Relaxed structures from a DFT study of Zr on Si's site at the triple Shockley stacking fault (5,3) on (0001) in SiC (P63mc); 4H polytype

They can include metastable forms, forms that only their symmetry keeps from distorting, and reference structures, such as a clean host or a free molecule. Many lattices were held, and may come from another functional. Learned potentials proposed many of the starting structures, and made any amorphous part.

A periodic cell with the fault and a point defect at one site (144 C, 143 Si and 1 Zr atoms), relaxed in r2SCAN:
288
Lattice="9.2277 -5.3276 0 0 10.6552 0 -1.538 -0.8879 30.1988" pbc="T T T"
Si 4.615 -2.663 0.015
Si 7.691 -2.664 0.016
Si 0.001 0 0.015
Si 3.077 0 0.014
Si 6.153 0 0.014
Si 1.539 2.664 0.014
Si 4.615 2.664 0.014
Si 7.691 2.664 0.014
Si 0.001 5.328 0.015
Si 3.077 5.328 0.014
Si 6.153 5.328 0.014
Si 1.539 7.992 0.016
C 4.616 -2.663 1.906
C 7.691 -2.664 1.906
C 0.002 0 1.906
C 3.078 0 1.906
C 6.154 0 1.906
C 1.539 2.664 1.906
C 4.615 2.664 1.905
C 7.692 2.664 1.905
C 0.002 5.328 1.906
C 3.077 5.328 1.906
C 6.154 5.328 1.905
C 1.54 7.992 1.907
Si 6.154 -3.551 2.529
Si 1.54 -0.888 2.529
Si 4.616 -0.888 2.529
Si 7.692 -0.888 2.529
Si 0.002 1.776 2.529
Si 3.078 1.776 2.529
Si 6.153 1.776 2.529
Si 1.54 4.44 2.529
Si 4.616 4.44 2.529
Si 7.691 4.44 2.529
Si 0.002 7.104 2.529
Si 3.078 7.104 2.529
C 6.154 -3.552 4.414
C 1.54 -0.888 4.414
C 4.615 -0.888 4.414
C 7.691 -0.888 4.414
C 0.002 1.776 4.414
C 3.077 1.776 4.414
C 6.153 1.776 4.414
C 1.539 4.44 4.414
C 4.615 4.44 4.414
C 7.692 4.44 4.414
C 0.002 7.104 4.414
C 3.078 7.104 4.414
Si 7.691 -4.439 5.045
Si 3.077 -1.776 5.045
Si 6.153 -1.776 5.045
Si 1.54 0.888 5.045
Si 4.615 0.888 5.044
Si 7.691 0.888 5.044
Si 0.001 3.552 5.045
Si 3.077 3.552 5.044
Si 6.153 3.552 5.044
Si 1.54 6.216 5.045
Si 4.615 6.216 5.044
Si 0.002 8.88 5.045
C 7.691 -4.44 6.936
C 3.076 -1.776 6.936
C 6.152 -1.776 6.936
C 1.539 0.888 6.936
C 4.614 0.888 6.936
C 7.69 0.888 6.935
C 0.001 3.552 6.936
C 3.077 3.551 6.935
C 6.153 3.552 6.936
C 1.539 6.215 6.936
C 4.614 6.215 6.935
C 0.001 8.879 6.936
Si 6.152 -3.552 7.559
Si 1.539 -0.888 7.56
Si 4.614 -0.888 7.559
Si 7.69 -0.888 7.559
Si 0.001 1.776 7.56
Si 3.077 1.776 7.559
Si 6.152 1.776 7.559
Si 1.539 4.439 7.559
Si 4.614 4.439 7.559
Si 7.691 4.44 7.559
Si 0.001 7.103 7.559
Si 3.077 7.103 7.559
C 6.152 -3.552 9.444
C 1.539 -0.888 9.445
C 4.614 -0.888 9.445
C 7.69 -0.888 9.445
C 0.001 1.776 9.445
C 3.076 1.775 9.445
C 6.151 1.775 9.445
C 1.538 4.439 9.445
C 4.614 4.439 9.445
C 7.69 4.44 9.445
C 0 7.103 9.444
C 3.076 7.102 9.445
Si 4.614 -2.664 10.069
Si 7.69 -2.664 10.069
Si 0.001 0 10.071
Si 3.076 0 10.072
Si 6.151 0 10.071
Si 1.539 2.663 10.072
Si 4.614 2.663 10.071
Si 7.69 2.663 10.069
Si 0.001 5.327 10.069
Si 3.076 5.326 10.071
Si 6.152 5.327 10.069
Si 1.538 7.991 10.069
C 4.614 -2.663 11.955
C 7.691 -2.665 11.955
C 0.002 0.001 11.959
C 3.076 0 11.959
C 6.151 0 11.958
C 1.539 2.663 11.959
C 4.614 2.663 11.959
C 7.689 2.663 11.954
C 0.001 5.327 11.955
C 3.076 5.325 11.958
C 6.151 5.327 11.954
C 1.538 7.992 11.955
Si 7.689 -4.441 12.58
Si 3.076 -1.777 12.581
Si 6.154 -1.777 12.579
Si 1.541 0.889 12.587
Si 4.612 0.889 12.587
Si 7.691 0.887 12.579
Si 3.076 3.549 12.587
Si 0 3.552 12.581
Si 6.152 3.552 12.581
Si 1.539 6.217 12.579
Si 4.614 6.217 12.579
Si -0.001 8.879 12.58
C 7.687 -4.442 14.464
C 3.076 -1.776 14.467
C 6.156 -1.778 14.464
C 1.54 0.889 14.479
C 4.612 0.889 14.478
C 7.693 0.885 14.463
C 3.076 3.549 14.478
C 0.001 3.552 14.467
C 6.152 3.552 14.467
C 1.539 6.22 14.464
C 4.614 6.219 14.463
C -0.003 8.878 14.464
Si 6.152 -3.552 15.092
Si 1.533 -0.893 15.089
Si 4.62 -0.894 15.088
Si 7.692 -0.889 15.094
Si -0.007 1.774 15.089
Si 3.076 1.776 15.119
Si 6.159 1.773 15.088
Si 1.537 4.447 15.088
Si 4.616 4.447 15.088
Si 7.689 4.439 15.094
Si 0 7.103 15.091
Si 3.076 7.105 15.094
C 6.152 -3.552 16.977
C 1.525 -0.9 16.967
C 4.627 -0.9 16.966
C 7.691 -0.888 16.983
C -0.016 1.771 16.967
C 3.076 1.775 17.041
C 6.168 1.77 16.966
C 7.689 4.439 16.983
C 1.534 4.456 16.966
C 4.618 4.456 16.966
C 0 7.103 16.977
C 3.076 7.104 16.983
Si 4.618 -2.673 17.617
Si 7.68 -2.663 17.616
Si 3.076 -0.057 17.592
Si 0 -0.001 17.61
Si 6.152 -0.001 17.61
Si 1.489 2.692 17.592
Si 4.663 2.692 17.592
Si 7.699 2.664 17.616
Si -0.006 5.335 17.617
Si 3.076 5.327 17.609
Si 6.157 5.335 17.616
Si 1.534 7.982 17.616
C 3.075 -0.235 19.432
C 1.335 2.78 19.432
C 4.817 2.781 19.432
C 4.625 -2.702 19.512
C 7.651 -2.656 19.512
C 0.007 0.004 19.507
C 6.144 0.004 19.507
C 7.728 2.673 19.512
C 3.076 5.318 19.506
C -0.028 5.356 19.512
C 6.179 5.356 19.512
C 1.526 7.953 19.511
Si 6.151 -3.552 20.146
Si 1.522 -0.939 20.133
Si 4.629 -0.938 20.133
Si 7.682 -0.885 20.137
Si -0.051 1.787 20.134
Zr 3.076 1.775 20.066
Si 6.203 1.787 20.133
Si 7.697 4.444 20.137
Si 1.502 4.477 20.133
Si 4.649 4.478 20.133
Si -0.001 7.103 20.146
Si 3.075 7.094 20.137
C 6.151 -3.553 22.034
C 1.536 -0.891 22.027
C 4.615 -0.89 22.027
C 7.688 -0.888 22.027
C -0.003 1.775 22.027
C 6.153 1.775 22.027
C 1.537 4.441 22.027
C 4.614 4.441 22.027
C 7.691 4.44 22.027
C 0 7.103 22.034
C 3.075 7.101 22.027
C 3.075 1.775 22.201
Si 7.688 -4.441 22.661
Si 3.075 -1.778 22.656
Si 6.153 -1.777 22.661
Si 1.528 0.882 22.689
Si 4.623 0.882 22.689
Si 7.691 0.886 22.661
Si -0.002 3.552 22.656
Si 3.076 3.562 22.689
Si 6.152 3.552 22.656
Si 1.538 6.217 22.661
Si 4.613 6.217 22.661
Si -0.002 8.878 22.661
C 7.689 -4.442 24.548
C 3.076 -1.776 24.545
C 6.154 -1.776 24.548
C 7.691 0.886 24.548
C 0.001 3.551 24.545
C 6.151 3.551 24.545
C 1.539 6.217 24.548
C 4.613 6.217 24.548
C -0.002 8.879 24.548
C 1.523 0.879 24.57
C 4.628 0.879 24.57
C 3.076 3.568 24.57
Si 4.615 -2.662 25.178
Si 7.691 -2.666 25.178
Si -0.007 -0.005 25.191
Si 3.076 -0.001 25.184
Si 6.159 -0.004 25.191
Si 1.537 2.664 25.184
Si 4.615 2.664 25.184
Si 7.689 2.662 25.178
Si 0.002 5.327 25.178
Si 3.076 5.336 25.191
Si 6.15 5.327 25.178
Si 1.537 7.993 25.178
C 4.615 -2.663 27.071
C 7.691 -2.665 27.071
C -0.004 -0.003 27.079
C 3.076 -0.001 27.075
C 6.157 -0.003 27.079
C 1.538 2.664 27.075
C 4.615 2.664 27.075
C 7.689 2.662 27.071
C 0.002 5.327 27.071
C 3.076 5.333 27.079
C 6.151 5.327 27.071
C 1.538 7.993 27.071
Si 7.688 -4.441 27.698
Si 3.077 -1.776 27.697
Si 6.154 -1.777 27.698
Si 1.537 0.887 27.697
Si 4.616 0.887 27.697
Si 7.692 0.887 27.698
Si 0.001 3.551 27.697
Si 3.076 3.553 27.697
Si 6.152 3.552 27.697
Si 1.538 6.217 27.698
Si 4.615 6.217 27.698
Si -0.001 8.878 27.698
C 7.69 -4.44 29.583
C 3.077 -1.776 29.582
C 6.153 -1.777 29.583
C 1.539 0.888 29.583
C 4.615 0.888 29.583
C 7.692 0.888 29.583
C 0.001 3.552 29.582
C 3.077 3.552 29.583
C 6.153 3.552 29.582
C 1.538 6.217 29.583
C 4.616 6.216 29.583
C 0.001 8.878 29.583

A periodic cell with the fault and a point defect at one site (144 C, 143 Si and 1 Zr atoms), relaxed in r2SCAN:
288
Lattice="9.2277 -5.3276 0 0 10.6552 0 -1.538 -0.8879 30.1988" pbc="T T T"
Si 7.681 -2.663 0.003
Si 9.223 0.008 0.003
Si 7.7 2.665 0.003
Si 6.158 5.335 0.003
Si 1.535 7.983 0.003
Si 4.618 7.983 0.003
C 3.077 -0.233 1.819
C 1.336 2.781 1.819
C 4.817 2.781 1.819
C 4.626 -2.701 1.898
C 7.652 -2.655 1.898
C 0.009 0.005 1.894
C 6.145 0.005 1.894
C 7.729 2.673 1.898
C 3.077 5.319 1.894
C -0.026 5.357 1.898
C 6.179 5.357 1.899
C 1.527 7.954 1.898
Si 6.152 -3.551 2.531
Si 1.524 -0.938 2.52
Si 4.63 -0.938 2.52
Si 7.684 -0.884 2.524
Si -0.05 1.788 2.52
Zr 3.077 1.776 2.455
Si 6.203 1.788 2.52
Si 7.698 4.444 2.524
Si 1.503 4.478 2.52
Si 4.65 4.478 2.52
Si 0.001 7.104 2.531
Si 3.077 7.096 2.524
C 6.153 -3.552 4.419
C 1.538 -0.89 4.414
C 4.615 -0.89 4.414
C 7.689 -0.887 4.414
C -0.002 1.776 4.414
C 6.155 1.776 4.414
C 1.537 4.442 4.414
C 4.616 4.442 4.414
C 7.692 4.44 4.414
C 0.001 7.104 4.419
C 3.076 7.102 4.414
C 3.076 1.776 4.59
Si 3.076 -1.777 5.049
Si 0 3.552 5.049
Si 6.153 3.552 5.049
Si 7.688 -4.44 5.051
Si 6.153 -1.778 5.051
Si 1.528 0.882 5.08
Si 4.625 0.882 5.08
Si 7.692 0.888 5.051
Si 3.076 3.564 5.08
Si 1.538 6.217 5.051
Si 4.615 6.217 5.051
Si -0.001 8.878 5.051
C 7.687 -4.441 6.944
C 3.076 -1.774 6.944
C 6.153 -1.778 6.944
C 7.692 0.886 6.944
C 0.001 3.55 6.944
C 6.15 3.55 6.944
C 1.537 6.217 6.944
C 4.613 6.217 6.944
C -0.002 8.878 6.944
C 1.523 0.879 6.967
C 4.629 0.879 6.967
C 3.075 3.569 6.967
Si 6.151 -3.553 7.569
Si 1.534 -0.892 7.577
Si 4.617 -0.892 7.577
Si 7.69 -0.889 7.569
Si -0.006 1.774 7.577
Si 3.076 1.776 7.565
Si 6.157 1.774 7.577
Si 1.536 4.444 7.578
Si 4.615 4.444 7.577
Si 7.688 4.439 7.569
Si 0 7.103 7.569
Si 3.075 7.104 7.569
C 6.151 -3.553 9.456
C 1.537 -0.892 9.461
C 4.613 -0.892 9.461
C 7.688 -0.889 9.456
C -0.004 1.777 9.461
C 3.075 1.775 9.456
C 6.154 1.777 9.461
C 1.534 4.441 9.461
C 4.616 4.441 9.461
C 7.69 4.439 9.456
C -0.001 7.102 9.456
C 3.075 7.102 9.456
Si 4.613 -2.666 10.085
Si 7.688 -2.664 10.085
Si 0 -0.001 10.084
Si 3.075 -0.001 10.083
Si 6.151 -0.001 10.084
Si 1.537 2.663 10.083
Si 4.614 2.663 10.083
Si 7.691 2.664 10.085
Si -0.002 5.327 10.085
Si 3.075 5.327 10.084
Si 6.153 5.328 10.085
Si 1.538 7.989 10.085
C 4.613 -2.666 11.971
C 7.688 -2.664 11.971
C 0 -0.001 11.97
C 3.075 -0.001 11.97
C 6.151 -0.001 11.97
C 1.537 2.663 11.97
C 4.614 2.663 11.97
C 7.69 2.664 11.97
C -0.002 5.327 11.971
C 3.075 5.327 11.971
C 6.152 5.327 11.971
C 1.537 7.99 11.971
Si 7.69 -4.44 12.596
Si 3.075 -1.777 12.596
Si 6.151 -1.777 12.596
Si 1.538 0.887 12.595
Si 4.613 0.887 12.595
Si 7.689 0.888 12.596
Si -0.001 3.551 12.596
Si 3.075 3.551 12.595
Si 6.152 3.551 12.595
Si 1.537 6.214 12.596
Si 4.614 6.214 12.596
Si 0 8.879 12.596
C 7.69 -4.44 14.482
C 3.076 -1.777 14.482
C 6.151 -1.776 14.482
C 1.538 0.888 14.482
C 4.614 0.887 14.482
C 7.689 0.888 14.482
C 0 3.551 14.482
C 3.076 3.551 14.482
C 6.152 3.551 14.482
C 1.538 6.215 14.482
C 4.614 6.215 14.482
C 0 8.879 14.482
Si 6.152 -3.552 15.107
Si 1.538 -0.888 15.107
Si 4.613 -0.888 15.107
Si 7.689 -0.888 15.107
Si 0 1.775 15.107
Si 3.076 1.775 15.107
Si 6.151 1.776 15.107
Si 1.538 4.439 15.107
Si 4.614 4.439 15.107
Si 7.69 4.439 15.107
Si 0 7.103 15.107
Si 3.076 7.103 15.107
C 6.152 -3.552 16.992
C 1.538 -0.888 16.992
C 4.614 -0.888 16.993
C 7.69 -0.888 16.992
C 0 1.776 16.992
C 3.076 1.776 16.992
C 6.152 1.776 16.992
C 1.538 4.44 16.993
C 4.614 4.439 16.992
C 7.69 4.44 16.992
C 0 7.103 16.992
C 3.076 7.103 16.993
Si 4.614 -2.664 17.622
Si 7.69 -2.664 17.622
Si 0 0 17.622
Si 3.076 0 17.622
Si 6.152 0 17.622
Si 1.538 2.664 17.622
Si 4.614 2.664 17.622
Si 7.69 2.664 17.622
Si 0 5.328 17.622
Si 3.076 5.327 17.622
Si 6.152 5.327 17.622
Si 1.538 7.991 17.622
C 4.614 -2.664 19.513
C 7.69 -2.664 19.513
C 0 0 19.514
C 3.076 0 19.513
C 6.152 0 19.513
C 1.538 2.664 19.513
C 4.613 2.663 19.513
C 7.689 2.664 19.513
C 0 5.328 19.513
C 3.076 5.328 19.513
C 6.152 5.327 19.513
C 1.538 7.992 19.513
Si 6.152 -3.552 20.137
Si 1.538 -0.888 20.137
Si 4.614 -0.888 20.136
Si 7.69 -0.888 20.137
Si 0 1.776 20.137
Si 3.076 1.776 20.137
Si 6.151 1.776 20.136
Si 1.538 4.44 20.136
Si 4.613 4.439 20.136
Si 7.689 4.439 20.137
Si 0 7.104 20.137
Si 3.076 7.104 20.137
C 6.152 -3.553 22.022
C 1.537 -0.888 22.023
C 4.613 -0.888 22.022
C 7.69 -0.889 22.022
C 0 1.775 22.023
C 3.075 1.775 22.023
C 6.151 1.775 22.022
C 1.537 4.439 22.022
C 4.612 4.439 22.022
C 7.689 4.439 22.022
C -0.001 7.104 22.022
C 3.075 7.104 22.022
Si 7.69 -4.441 22.648
Si 3.076 -1.775 22.648
Si 6.152 -1.777 22.646
Si 1.537 0.887 22.649
Si 4.613 0.887 22.648
Si 7.689 0.888 22.646
Si 0 3.551 22.648
Si 3.075 3.551 22.648
Si 6.15 3.551 22.646
Si 1.537 6.216 22.646
Si 4.613 6.215 22.646
Si -0.001 8.88 22.648
C 7.69 -4.441 24.535
C 3.076 -1.775 24.535
C 6.152 -1.776 24.53
C 1.538 0.888 24.535
C 4.613 0.887 24.535
C 7.689 0.888 24.53
C 0.001 3.551 24.535
C 3.074 3.551 24.535
C 6.15 3.551 24.53
C 1.537 6.216 24.53
C 4.613 6.215 24.53
C -0.001 8.88 24.535
Si 4.616 -2.664 25.161
Si 7.689 -2.664 25.163
Si 0.002 0.001 25.168
Si 3.074 0.001 25.168
Si 6.153 -0.001 25.161
Si 1.538 2.662 25.168
Si 4.614 2.664 25.163
Si 7.687 2.663 25.161
Si 0 5.33 25.161
Si 3.075 5.33 25.16
Si 6.15 5.326 25.161
Si 1.538 7.991 25.163
C 4.618 -2.665 27.05
C 6.156 -0.003 27.05
C 0.001 5.332 27.05
C 3.075 5.332 27.05
C 6.149 5.325 27.05
C 7.69 -2.664 27.054
C 0.002 0.001 27.064
C 3.074 0.001 27.065
C 1.538 2.662 27.064
C 4.614 2.664 27.054
C 7.686 2.663 27.05
C 1.538 7.992 27.054
Si 7.683 -4.442 27.673
Si 3.082 -1.781 27.673
Si 6.154 -1.777 27.68
Si 1.538 0.888 27.704
Si 4.621 0.886 27.673
Si 7.69 0.888 27.677
Si -0.001 3.559 27.673
Si 3.078 3.559 27.673
Si 6.151 3.551 27.68
Si 1.538 6.217 27.68
Si 4.614 6.216 27.676
Si -0.005 8.874 27.673
C 7.674 -4.444 29.551
C 3.089 -1.787 29.552
C 6.153 -1.776 29.568
C 1.539 0.888 29.625
C 4.631 0.883 29.551
C 7.691 0.888 29.561
C -0.003 3.569 29.551
C 3.081 3.569 29.551
C 6.152 3.552 29.568
C 1.539 6.217 29.568
C 4.615 6.216 29.561
C -0.012 8.868 29.552
Si -1.537 -0.888 30.196
Si 1.539 -0.944 30.177
Si 4.615 -0.888 30.196
Si -0.048 1.804 30.177
Si 3.125 1.804 30.177
Si 1.539 4.44 30.196

A periodic cell with the fault and a point defect at one site (144 C, 143 Si and 1 Zr atoms), relaxed in r2SCAN:
288
Lattice="9.2277 -5.3276 0 0 10.6552 0 -1.538 -0.8879 30.1988" pbc="T T T"
Si 4.624 -2.668 0.006
Si 7.683 -2.615 0
Zr 0.001 0.001 0.007
Si 3.122 -0.016 0
Si 6.153 0.001 0.007
Si 7.654 2.634 0
Si 1.547 2.713 0
Si 4.606 2.66 0.007
Si 0.001 5.339 0.006
Si 3.077 5.329 0.007
Si 6.108 5.312 0
Si 1.576 7.962 0
C 4.618 -2.664 1.902
C 7.695 -2.659 1.903
C 3.079 -0.003 1.903
C 6.154 0.001 1.904
C 1.537 2.669 1.903
C 4.614 2.664 1.902
C 7.687 2.666 1.903
C 0.002 5.331 1.902
C 3.078 5.329 1.904
C 6.152 5.325 1.903
C 1.544 7.994 1.903
C 0.002 0.001 2.112
Si 6.155 -3.551 2.527
Si 4.619 -0.889 2.532
Si 7.692 -0.883 2.532
Si 3.076 1.776 2.527
Si 6.15 1.776 2.532
Si 1.539 4.445 2.532
Si 4.613 4.438 2.532
Si 0.002 7.106 2.527
Si 3.082 7.104 2.532
Si 1.558 -0.897 2.577
Si 0.002 1.798 2.577
Si 7.674 4.43 2.577
C 6.156 -3.552 4.417
C 4.618 -0.889 4.42
C 7.693 -0.884 4.42
C 3.076 1.776 4.417
C 6.15 1.776 4.42
C 1.539 4.444 4.42
C 4.613 4.438 4.42
C 0.002 7.107 4.417
C 3.081 7.104 4.42
C 1.556 -0.896 4.453
C 0.002 1.796 4.453
C 7.675 4.431 4.453
Si 7.69 -4.438 5.062
Si 3.088 -1.781 5.067
Si 6.156 -1.775 5.051
Si 1.541 0.89 5.062
Si 4.614 0.886 5.051
Si 7.69 0.891 5.051
Si 6.143 3.547 5.067
Si 0.002 3.565 5.067
Si 3.075 3.553 5.051
Si 1.541 6.219 5.051
Si 4.617 6.214 5.051
Si 0.002 8.878 5.062
C 6.155 -1.776 6.944
C 4.614 0.887 6.944
C 7.69 0.89 6.944
C 3.075 3.552 6.944
C 1.54 6.218 6.944
C 4.616 6.214 6.944
C 7.69 -4.439 6.951
C 3.083 -1.779 6.955
C 1.54 0.889 6.951
C 6.147 3.549 6.955
C 0.001 3.559 6.955
C 0.001 8.879 6.951
Si 6.152 -3.551 7.571
Si 1.541 -0.889 7.572
Si 4.618 -0.888 7.572
Si 7.69 -0.885 7.572
Si 0.001 1.779 7.572
Si 3.077 1.776 7.571
Si 6.151 1.774 7.572
Si 1.54 4.443 7.572
Si 4.612 4.439 7.572
Si 7.688 4.439 7.572
Si 0.001 7.103 7.571
Si 3.079 7.102 7.572
C 6.152 -3.551 9.456
C 1.539 -0.888 9.457
C 4.616 -0.888 9.457
C 7.689 -0.887 9.457
C 0 1.776 9.457
C 3.077 1.776 9.456
C 6.152 1.774 9.457
C 1.539 4.44 9.457
C 4.613 4.44 9.457
C 7.69 4.439 9.457
C 0.001 7.102 9.456
C 3.077 7.102 9.457
Si 4.614 -2.664 10.083
Si 7.69 -2.664 10.082
Si 0.001 0 10.082
Si 3.077 0 10.082
Si 6.152 0 10.084
Si 1.539 2.664 10.082
Si 4.614 2.664 10.083
Si 7.69 2.663 10.082
Si 0.001 5.327 10.083
Si 3.076 5.327 10.085
Si 6.152 5.328 10.082
Si 1.539 7.991 10.082
C 4.614 -2.664 11.968
C 7.69 -2.664 11.968
C 0 0 11.968
C 3.077 0 11.968
C 6.152 0 11.969
C 1.539 2.664 11.968
C 4.614 2.664 11.968
C 7.69 2.663 11.968
C 0 5.327 11.968
C 3.076 5.327 11.97
C 6.152 5.328 11.968
C 1.538 7.991 11.968
Si 7.69 -4.44 12.593
Si 3.076 -1.776 12.593
Si 6.152 -1.776 12.594
Si 1.538 0.888 12.593
Si 4.614 0.888 12.594
Si 7.69 0.888 12.594
Si 0 3.551 12.593
Si 3.076 3.552 12.594
Si 6.152 3.552 12.593
Si 1.538 6.215 12.594
Si 4.614 6.216 12.594
Si 0 8.879 12.593
C 7.69 -4.44 14.479
C 3.076 -1.776 14.479
C 6.152 -1.776 14.48
C 1.538 0.888 14.479
C 4.614 0.888 14.48
C 7.69 0.888 14.48
C 0 3.552 14.479
C 3.076 3.552 14.48
C 6.152 3.552 14.479
C 1.538 6.216 14.48
C 4.614 6.216 14.48
C 0 8.879 14.479
Si 6.152 -3.552 15.104
Si 1.538 -0.888 15.104
Si 4.614 -0.888 15.104
Si 7.69 -0.888 15.104
Si 0 1.776 15.104
Si 3.076 1.776 15.104
Si 6.152 1.776 15.104
Si 1.538 4.44 15.104
Si 4.614 4.44 15.104
Si 7.69 4.44 15.104
Si 0 7.104 15.104
Si 3.076 7.104 15.104
C 6.152 -3.552 16.989
C 1.538 -0.888 16.989
C 4.614 -0.888 16.989
C 7.69 -0.888 16.989
C 0 1.776 16.989
C 3.076 1.776 16.989
C 6.152 1.777 16.989
C 1.538 4.44 16.989
C 4.614 4.44 16.989
C 7.69 4.44 16.989
C 0 7.104 16.989
C 3.076 7.104 16.989
Si 4.614 -2.664 17.618
Si 7.69 -2.664 17.619
Si 0 0 17.619
Si 3.076 0 17.618
Si 6.152 0.001 17.618
Si 1.538 2.664 17.618
Si 4.614 2.664 17.619
Si 7.69 2.664 17.619
Si 0 5.328 17.618
Si 3.076 5.328 17.618
Si 6.152 5.328 17.619
Si 1.538 7.992 17.619
C 4.614 -2.664 19.508
C 7.689 -2.663 19.51
C -0.001 0 19.51
C 3.075 0 19.508
C 6.151 0.001 19.508
C 1.537 2.664 19.508
C 4.613 2.664 19.51
C 7.689 2.664 19.51
C -0.001 5.328 19.508
C 3.076 5.328 19.508
C 6.151 5.328 19.51
C 1.538 7.992 19.51
Si 6.151 -3.552 20.133
Si 1.537 -0.888 20.133
Si 4.613 -0.888 20.13
Si 7.689 -0.887 20.132
Si -0.001 1.776 20.133
Si 3.075 1.776 20.132
Si 6.151 1.776 20.133
Si 1.537 4.44 20.13
Si 4.613 4.44 20.133
Si 7.689 4.44 20.134
Si -0.001 7.104 20.133
Si 3.076 7.103 20.132
C 6.151 -3.551 22.018
C 1.537 -0.888 22.018
C 4.613 -0.888 22.012
C 7.689 -0.887 22.017
C -0.001 1.776 22.018
C 3.074 1.776 22.017
C 6.15 1.776 22.018
C 1.537 4.44 22.012
C 4.612 4.44 22.018
C 7.689 4.44 22.02
C -0.001 7.104 22.018
C 3.075 7.103 22.017
Si 7.689 -4.439 22.645
Si 3.077 -1.775 22.64
Si 6.149 -1.774 22.64
Si 1.537 0.888 22.644
Si 4.612 0.886 22.64
Si 7.689 0.888 22.644
Si 0.001 3.554 22.64
Si 3.072 3.552 22.64
Si 6.15 3.552 22.644
Si 1.538 6.213 22.64
Si 4.613 6.216 22.644
Si -0.001 8.879 22.645
C 7.689 -4.436 24.531
C 3.08 -1.775 24.524
C 6.148 -1.771 24.524
C 1.537 0.888 24.53
C 4.611 0.884 24.524
C 7.689 0.889 24.53
C 0.002 3.557 24.524
C 3.07 3.552 24.524
C 6.149 3.551 24.531
C 1.54 6.211 24.524
C 4.613 6.216 24.53
C 0.002 8.878 24.531
Si 7.689 -2.651 25.147
Si 4.603 2.658 25.147
Si 1.548 7.986 25.147
Si 4.616 -2.663 25.16
Si 0 0.001 25.161
Si 3.074 -0.002 25.161
Si 6.15 0.003 25.16
Si 1.535 2.664 25.161
Si 7.689 2.664 25.161
Si 0.001 5.331 25.16
Si 3.077 5.326 25.16
Si 6.151 5.329 25.161
C 7.69 -2.635 27.026
C 4.59 2.651 27.025
C 1.563 7.979 27.026
C 4.622 -2.664 27.055
C -0.001 0 27.057
C 3.071 -0.005 27.055
C 6.149 0.008 27.055
C 1.53 2.663 27.055
C 7.69 2.667 27.056
C 0.003 5.336 27.055
C 3.081 5.322 27.055
C 6.154 5.328 27.056
Si 7.69 -4.401 27.65
Si 6.119 3.534 27.65
Si 0.033 8.861 27.65
Si 3.085 -1.781 27.679
Si 6.153 -1.764 27.679
Si 1.535 0.887 27.684
Si 4.604 0.884 27.679
Si 7.69 0.892 27.684
Si 3.067 3.546 27.679
Si -0.001 3.563 27.679
Si 1.548 6.212 27.679
Si 4.617 6.215 27.684
C 7.691 -4.231 29.497
C 5.973 3.449 29.497
C 0.181 8.777 29.497
C 3.111 -1.786 29.57
C 6.145 -1.739 29.57
C 1.531 0.884 29.575
C 4.588 0.865 29.57
C 7.691 0.899 29.574
C 3.042 3.542 29.57
C 0.009 3.588 29.57
C 1.566 6.192 29.57
C 4.623 6.212 29.574
